Relaxed structures: P-3m1 La2O2S(01-11) on P21/c Ca3WO6(001)

3 cells of La2O2S(01-11) on 3 of Ca3WO6(001), with [1-213] along [110]; the film is strained by +3.0% and −0.8% in the plane and −0.7% along its normal. The learned potential PET-MAD placed the film on the substrate, for up to three pairs of terminations. DFT then relaxed up to 6 Å on each side of the interface, with the rest of the substrate held and the rest of the film rigid, and the same atoms of each slab alone.

The interface (45 Ca, 36 La, 126 O, 18 S and 15 W atoms), relaxed in r2SCAN+rVV10:
240
Lattice="5.5181 5.8114 0 -11.0363 5.8114 0 0 0 50.4" pbc="T T F"
O -4.57 4.418 6.535
O 0.948 4.418 6.535
O -4.57 10.23 6.535
Ca -2.726 3.073 7.104
Ca 2.792 3.073 7.104
O -9.401 6.942 7.065
O -3.882 6.942 7.065
O 1.636 6.942 7.065
Ca -2.726 8.884 7.104
W -10.748 5.799 7.503
W -5.23 5.799 7.503
W 0.288 5.799 7.503
O -0.918 1.487 7.698
O -6.436 7.299 7.698
O -0.918 7.299 7.698
O -6.842 4.713 7.81
O -1.324 4.713 7.81
O 4.194 4.713 7.81
Ca -5.584 3.156 9.224
Ca -0.066 3.156 9.224
O -10.141 5.412 9.174
O -4.623 5.412 9.174
O 0.895 5.412 9.174
Ca -7.972 6.225 9.165
Ca -2.453 6.225 9.165
Ca 3.065 6.225 9.165
Ca -5.584 8.967 9.224
O -3.275 2.666 9.409
O 2.243 2.665 9.409
O -3.275 8.477 9.409
O -7.238 4.499 10.704
O -1.72 4.499 10.704
O 3.798 4.499 10.704
O -1.116 1.844 10.784
O -6.634 7.655 10.784
O -1.116 7.655 10.784
W -2.679 2.919 11.219
W -8.197 8.73 11.219
W -2.679 8.73 11.219
Ca -10.945 5.791 11.293
Ca -5.427 5.791 11.293
Ca 0.091 5.791 11.293
O -4.234 3.921 11.64
O 1.284 3.921 11.64
O -4.234 9.733 11.64
O -9.1 7.113 11.803
O -3.582 7.113 11.803
O 1.936 7.113 11.803
O -2.033 3.217 13.031
O -7.551 9.028 13.031
O -2.033 9.028 13.031
Ca 0.178 2.558 13.18
Ca -5.34 8.369 13.18
Ca 0.178 8.369 13.18
Ca -8.284 5.464 13.276
Ca -2.766 5.464 13.276
Ca 2.752 5.464 13.276
O -0.555 0.311 13.425
O -6.073 6.122 13.425
O -0.555 6.122 13.425
O -4.524 4.208 14.653
O 0.994 4.208 14.653
O -4.524 10.019 14.653
O -9.39 6.827 14.815
O -3.872 6.827 14.815
O 1.646 6.827 14.815
Ca -2.686 2.906 15.22
W -10.963 5.811 15.22
W -5.445 5.811 15.22
W 0.073 5.811 15.22
Ca -8.204 8.717 15.22
Ca -2.686 8.717 15.22
O -7.018 4.796 15.624
O -1.499 4.796 15.624
O 4.019 4.796 15.624
O -0.847 1.604 15.786
O -6.365 7.415 15.786
O -0.847 7.415 15.786
O -10.335 5.5 17.014
O -4.817 5.5 17.014
O 0.702 5.5 17.014
Ca -8.123 6.159 17.163
Ca -2.605 6.159 17.163
Ca 2.913 6.159 17.163
Ca -5.549 3.253 17.26
Ca -0.031 3.253 17.26
Ca -5.549 9.065 17.26
O -3.338 2.595 17.408
O 2.18 2.595 17.408
O -3.338 8.406 17.408
O -7.307 4.51 18.637
O -1.789 4.51 18.637
O 3.729 4.51 18.637
O -1.137 1.89 18.799
O -6.655 7.701 18.799
O -1.137 7.701 18.799
W -2.71 2.906 19.203
Ca -10.987 5.811 19.203
Ca -5.469 5.811 19.203
Ca 0.049 5.811 19.203
W -8.228 8.717 19.203
W -2.71 8.717 19.203
O -4.283 3.921 19.607
O 1.235 3.921 19.607
O -4.283 9.733 19.607
O -9.149 7.113 19.77
O -3.631 7.113 19.77
O 1.887 7.113 19.77
O -2.105 3.17 21.007
O -2.136 9.007 21.018
O -7.534 9.11 20.963
Ca 0.069 8.365 21.122
Ca 0.125 2.601 21.171
Ca -2.88 5.404 21.228
Ca 2.782 5.572 21.241
Ca -5.346 8.332 21.157
Ca -8.336 5.455 21.268
O -6.115 6.044 21.344
O -0.63 6.055 21.324
O -0.509 0.381 21.403
O -4.652 4.086 22.642
O -4.61 10.085 22.72
O 0.927 4.209 22.789
O -3.954 6.736 22.796
O -9.341 6.952 22.795
O 1.497 6.792 22.873
W -0.162 5.788 23.132
Ca -8.11 8.841 23.079
W 0.1 0.157 23.24
W -5.548 5.732 23.174
Ca -2.715 2.833 23.266
Ca -2.833 8.751 23.301
O -1.768 4.84 23.369
O -7.24 4.904 23.515
O -0.765 1.796 23.638
O 4.013 4.992 23.597
O -6.367 7.444 23.644
O -1.007 7.432 23.593
O -5.055 5.292 24.933
Ca -2.889 6.111 24.945
Ca -5.341 2.968 24.968
Ca 0.409 3.177 25.033
O 0.156 5.508 25.043
O -10.282 5.804 25.045
Ca 2.432 5.965 24.959
Ca -8.044 6.526 24.988
Ca -5.626 9.232 24.97
O 2.662 3.113 25.335
O -3.725 8.168 25.317
O -3.234 2.358 25.509
O -1.169 8.101 26.795
O 2.08 5.814 27.186
O -5.477 9.673 27.204
La -0.201 6.066 27.634
S -7.027 6.759 27.632
La -3.874 7.984 27.599
La 3.236 3.857 27.704
S -3.106 5.103 27.691
S 0.298 2.952 27.769
La -2.546 2.078 27.862
La -10.028 5.802 28.018
La -6.088 4.047 28.129
O -2.905 9.782 28.742
O 4.373 5.906 28.771
O 0.776 7.939 28.804
O -0.536 5.572 30.001
O 3.055 3.537 30.068
O -4.263 7.464 30.059
La -2.881 5.587 30.729
La -6.59 7.496 30.742
La 0.725 3.625 30.752
S -2.15 2.645 30.9
S -5.829 4.561 30.944
S -9.535 6.468 30.882
La 4.096 5.496 31.073
La 0.483 7.434 31.108
La -3.252 9.352 31.1
O 1.77 5.513 31.823
O -1.888 7.456 31.814
O -5.593 9.386 31.809
O 0.524 3.208 33.113
O -3.154 5.145 33.113
O -6.833 7.082 33.113
La -1.823 3.228 33.847
La -5.502 5.166 33.847
La -9.18 7.103 33.847
S 4.456 6.1 34.013
S 0.777 8.037 34.013
S -2.902 9.974 34.013
La 1.529 5.097 34.178
La -2.15 7.034 34.178
La -5.828 8.971 34.178
O 2.863 3.183 34.915
O -0.816 5.12 34.915
O -4.495 7.057 34.915
O -2.063 2.799 36.216
O -5.742 4.736 36.216
O -9.42 6.673 36.216
La -0.731 0.882 36.95
La -4.41 2.819 36.95
La -8.089 4.756 36.95
S 1.868 5.69 37.116
S -1.81 7.627 37.116
S -5.489 9.565 37.116
La -1.058 4.688 37.281
La -4.737 6.625 37.281
La -8.415 8.562 37.281
O 0.275 2.773 38.019
O -3.403 4.711 38.019
O -7.082 6.648 38.019
O 4.547 6.263 39.32
O 0.868 8.2 39.32
O -2.81 10.138 39.32
La 2.207 6.297 40.003
La -1.472 8.234 40.003
La -5.151 10.172 40.003
S 2.967 3.349 40.187
S -0.712 5.286 40.187
S -4.391 7.223 40.187
La 0.044 2.342 40.404
La -3.634 4.279 40.404
La -7.313 6.216 40.404
O -2.302 2.365 41.109
O -5.981 4.302 41.109
O -9.659 6.239 41.109
O 1.953 5.849 42.295
O -1.725 7.786 42.295
O -5.404 9.723 42.295
La 3.317 3.981 43.02
La -0.362 5.918 43.02
La -4.041 7.855 43.02
La -2.56 1.906 43.432
S 0.412 2.999 43.388
La -6.239 3.843 43.432
S -3.267 4.936 43.388
La -9.918 5.781 43.432
S -6.945 6.873 43.388
O 4.298 5.82 43.926
O 0.62 7.757 43.926
O -3.059 9.694 43.926

The strained slab of P-3m1 La2O2S(01-11) alone (36 La, 36 O and 18 S atoms), relaxed in r2SCAN+rVV10:
90
Lattice="5.5181 5.8114 0 -11.0363 5.8114 0 0 0 30.24" pbc="T T F"
O 2.047 6.01 6.73
O -1.632 7.947 6.729
O -5.311 9.884 6.729
La 3.39 4.113 7.232
La -0.289 6.05 7.233
La -3.968 7.987 7.233
S 0.42 3.024 7.276
S -3.259 4.961 7.276
S -6.937 6.898 7.276
La -2.483 2.048 7.635
La -6.162 3.985 7.635
La -9.841 5.922 7.635
O 4.397 5.988 8.365
O 0.718 7.926 8.365
O -2.961 9.863 8.365
O 3.12 3.64 9.551
O -0.559 5.577 9.551
O -4.238 7.514 9.551
La 0.773 3.663 10.265
La -2.906 5.6 10.265
La -6.584 7.537 10.265
S -2.146 2.656 10.48
S -5.824 4.593 10.48
S -9.503 6.53 10.48
La 4.133 5.524 10.665
La 0.454 7.461 10.665
La -3.224 9.398 10.665
O 1.787 5.543 11.364
O -1.892 7.48 11.364
O -5.571 9.417 11.364
O 0.543 3.25 12.667
O -3.135 5.187 12.667
O -6.814 7.124 12.667
La -1.804 3.27 13.401
La -5.483 5.207 13.401
La -9.161 7.144 13.401
S 4.475 6.141 13.567
S 0.796 8.079 13.567
S -2.883 10.016 13.567
La 1.548 5.139 13.732
La -2.131 7.076 13.732
La -5.809 9.013 13.732
O 2.882 3.225 14.469
O -0.797 5.162 14.469
O -4.476 7.099 14.469
O -2.044 2.84 15.77
O -5.723 4.777 15.77
O -9.401 6.715 15.77
La -0.712 0.924 16.504
La -4.391 2.861 16.504
La -8.07 4.798 16.504
S 1.887 5.732 16.67
S -1.791 7.669 16.67
S -5.47 9.606 16.67
La 2.64 2.792 16.835
La -1.039 4.729 16.835
La -4.718 6.666 16.835
O 0.294 2.815 17.573
O -3.384 4.752 17.573
O -7.063 6.689 17.573
O 4.566 6.305 18.874
O 0.887 8.242 18.874
O -2.791 10.179 18.874
La 2.226 6.339 19.557
La -1.453 8.276 19.557
La -5.132 10.213 19.557
S 2.986 3.391 19.741
S -0.693 5.328 19.741
S -4.372 7.265 19.741
La 0.063 2.384 19.958
La -3.615 4.321 19.958
La -7.294 6.258 19.958
O -2.283 2.406 20.663
O -5.962 4.343 20.663
O -9.64 6.281 20.663
O 1.972 5.89 21.849
O -1.706 7.827 21.849
O -5.385 9.764 21.849
La 3.336 4.022 22.574
La -0.343 5.96 22.574
La -4.022 7.897 22.574
S 0.431 3.041 22.942
S -3.248 4.978 22.942
S -6.926 6.915 22.942
La -2.542 1.948 22.986
La -6.22 3.885 22.986
La -9.899 5.822 22.986
O 4.317 5.861 23.48
O 0.639 7.798 23.48
O -3.04 9.736 23.48

The interface (45 Ca, 36 La, 126 O, 18 S and 15 W atoms), relaxed in r2SCAN+rVV10:
240
Lattice="5.5181 5.8114 0 -11.0363 5.8114 0 0 0 50.4" pbc="T T F"
O -10.364 5.48 6.688
O -4.846 5.48 6.688
O 0.672 5.48 6.688
O -3.129 2.595 7.009
O 2.389 2.595 7.009
Ca -8.356 6.123 7.028
Ca -2.838 6.123 7.028
Ca 2.68 6.123 7.028
O -3.129 8.407 7.009
Ca -5.265 3.37 7.053
Ca 0.253 3.37 7.053
Ca -5.266 9.181 7.053
O -7.267 4.553 8.304
O -1.749 4.553 8.304
O 3.769 4.553 8.304
O -0.961 1.985 8.487
O -6.479 7.796 8.487
O -0.961 7.796 8.487
W -2.589 2.909 8.81
Ca -10.963 5.834 8.815
Ca -5.445 5.834 8.815
Ca 0.073 5.834 8.815
W -8.107 8.72 8.81
W -2.589 8.72 8.81
O -4.219 3.881 9.192
O 1.299 3.881 9.192
O -4.219 9.692 9.192
O -9.005 7.046 9.292
O -3.487 7.046 9.292
O 2.031 7.046 9.292
O -2.042 3.202 10.638
O -7.56 9.013 10.638
O -2.042 9.013 10.638
Ca 0.183 2.562 10.764
Ca -5.335 8.374 10.764
Ca 0.183 8.374 10.764
Ca -8.279 5.456 10.862
Ca -2.761 5.456 10.862
Ca 2.757 5.456 10.862
O -0.554 0.319 11.022
O -6.073 6.13 11.022
O -0.554 6.13 11.022
O -4.524 4.208 12.24
O 0.994 4.208 12.24
O -4.524 10.019 12.24
O -9.39 6.827 12.402
O -3.872 6.827 12.402
O 1.646 6.827 12.402
Ca -2.686 2.906 12.806
W -10.963 5.811 12.806
W -5.445 5.811 12.806
W 0.073 5.811 12.806
Ca -8.204 8.717 12.806
Ca -2.686 8.717 12.806
O -7.018 4.796 13.21
O -1.499 4.796 13.21
O 4.019 4.796 13.21
O -0.847 1.604 13.373
O -6.365 7.415 13.373
O -0.847 7.415 13.373
O -10.335 5.5 14.601
O -4.817 5.5 14.601
O 0.702 5.5 14.601
Ca -8.123 6.159 14.75
Ca -2.605 6.159 14.75
Ca 2.913 6.159 14.75
Ca -5.549 3.253 14.846
Ca -0.031 3.253 14.846
Ca -5.549 9.065 14.846
O -3.338 2.595 14.995
O 2.18 2.595 14.995
O -3.338 8.406 14.995
O -7.307 4.51 16.223
O -1.789 4.51 16.223
O 3.729 4.51 16.223
O -1.137 1.89 16.385
O -6.655 7.701 16.385
O -1.137 7.701 16.385
W -2.71 2.906 16.79
Ca -10.987 5.811 16.79
Ca -5.469 5.811 16.79
Ca 0.049 5.811 16.79
W -8.228 8.717 16.79
W -2.71 8.717 16.79
O -4.283 3.921 17.194
O 1.235 3.921 17.194
O -4.283 9.733 17.194
O -9.149 7.113 17.356
O -3.631 7.113 17.356
O 1.887 7.113 17.356
O -2.082 3.217 18.584
O -7.6 9.028 18.584
O -2.082 9.028 18.584
Ca 0.129 2.558 18.733
Ca -5.389 8.369 18.733
Ca 0.129 8.369 18.733
Ca -8.333 5.464 18.83
Ca -2.815 5.464 18.83
Ca 2.703 5.464 18.83
O -6.122 6.122 18.978
O -0.604 6.122 18.978
O 4.915 6.122 18.978
O -4.573 4.208 20.207
O 0.945 4.208 20.207
O -4.573 10.019 20.207
O -9.451 6.82 20.387
O -3.89 6.811 20.366
O 1.589 6.84 20.382
Ca -2.733 2.919 20.709
Ca -2.696 8.68 20.746
W -0.004 0.013 20.787
Ca 2.721 2.91 20.792
W -5.487 5.811 20.755
W 0.037 5.807 20.801
O -7.068 4.776 21.102
O -6.431 7.451 21.136
O -1.522 4.778 21.207
O 3.941 4.8 21.179
O -0.914 1.605 21.36
O -0.906 7.381 21.412
Ca -5.614 9.052 22.549
O -10.429 5.499 22.588
O 0.69 5.501 22.601
O -4.931 5.569 22.559
Ca -8.191 6.056 22.577
Ca -2.666 6.056 22.761
Ca 2.876 6.318 22.794
O -3.248 2.887 22.859
Ca -5.591 3.244 22.896
Ca -0.259 3.296 22.906
O -3.49 8.381 22.939
O 1.835 2.409 23.086
O -6.878 7.603 23.766
O -7.301 4.329 24.014
O 3.891 4.469 24.075
O -1.735 4.565 24.342
O -1.21 1.97 24.531
O -1.429 7.571 24.538
W -8.148 8.822 24.52
W -2.868 3.046 24.738
Ca -5.745 5.883 24.733
W -2.93 8.693 24.671
Ca 0.044 0.098 24.896
O -4.538 3.906 24.942
Ca 0.175 5.869 24.911
O 1.955 7.146 24.905
O 1.419 3.898 25.247
O -4.152 7.443 25.328
O -3.916 10.14 25.338
O -7.827 7.947 26.069
O -2.716 3.367 26.67
O 0.678 1.298 26.932
O -6.391 5.483 26.911
La -5.184 3.539 27.426
La -8.757 5.457 27.514
La -1.543 1.462 27.568
S -2.44 8.363 27.583
S -6.361 10.264 27.621
La 1.779 3.302 27.747
S 0.929 6.308 27.678
La -5.544 7.439 27.778
La -1.846 5.353 27.916
O -4.057 5.351 28.535
O -0.594 3.427 28.576
O -7.818 7.328 28.692
O -5.42 3.088 29.828
O -1.794 1.108 29.882
O -9.113 4.98 29.874
La 1.388 6.957 30.581
La -2.25 8.919 30.566
La -5.948 10.819 30.565
S 2.138 4.013 30.725
S -1.52 5.951 30.732
S -5.159 7.886 30.7
La -0.749 3 30.937
La -4.427 4.95 30.909
La -8.105 6.895 30.943
O 0.566 1.094 31.649
O -3.1 3.04 31.653
O -6.751 4.964 31.657
O 1.168 6.533 32.946
O -2.51 8.47 32.946
O -6.189 10.407 32.946
La 2.5 4.616 33.68
La -1.179 6.553 33.68
La -4.857 8.49 33.68
S -0.418 3.613 33.846
S -4.097 5.55 33.846
S -7.776 7.487 33.846
La 0.334 0.673 34.011
La -3.345 2.61 34.011
La -7.024 4.548 34.011
O 3.507 6.508 34.748
O -0.172 8.445 34.748
O -3.851 10.382 34.748
O 2.26 4.186 36.05
O -1.419 6.123 36.05
O -5.097 8.06 36.05
La -0.087 4.207 36.784
La -3.766 6.144 36.784
La -7.444 8.081 36.784
S 0.673 1.267 36.95
S -3.005 3.204 36.95
S -6.684 5.141 36.95
La 3.265 6.075 37.115
La -0.414 8.012 37.115
La -4.092 9.95 37.115
O 0.92 6.098 37.852
O -2.759 8.035 37.852
O -6.438 9.973 37.852
O -0.327 3.777 39.153
O -4.006 5.714 39.153
O -7.684 7.651 39.153
La 1.012 1.874 39.836
La -2.667 3.811 39.836
La -6.346 5.748 39.836
S 3.611 6.674 40.021
S -0.068 8.611 40.021
S -3.747 10.548 40.021
La 0.688 5.667 40.237
La -2.99 7.604 40.237
La -6.669 9.541 40.237
O 2.021 3.752 40.942
O -1.658 5.689 40.942
O -5.337 7.627 40.942
O 0.758 1.425 42.128
O -2.921 3.362 42.128
O -6.599 5.299 42.128
La -1.557 1.494 42.853
La -5.236 3.431 42.853
La -8.915 5.368 42.853
S 1.056 6.324 43.222
S -2.623 8.261 43.222
S -6.301 10.198 43.222
La 1.762 3.294 43.265
La -1.916 5.231 43.265
La -5.595 7.168 43.265
O -0.575 3.333 43.759
O -4.254 5.27 43.759
O -7.933 7.207 43.759
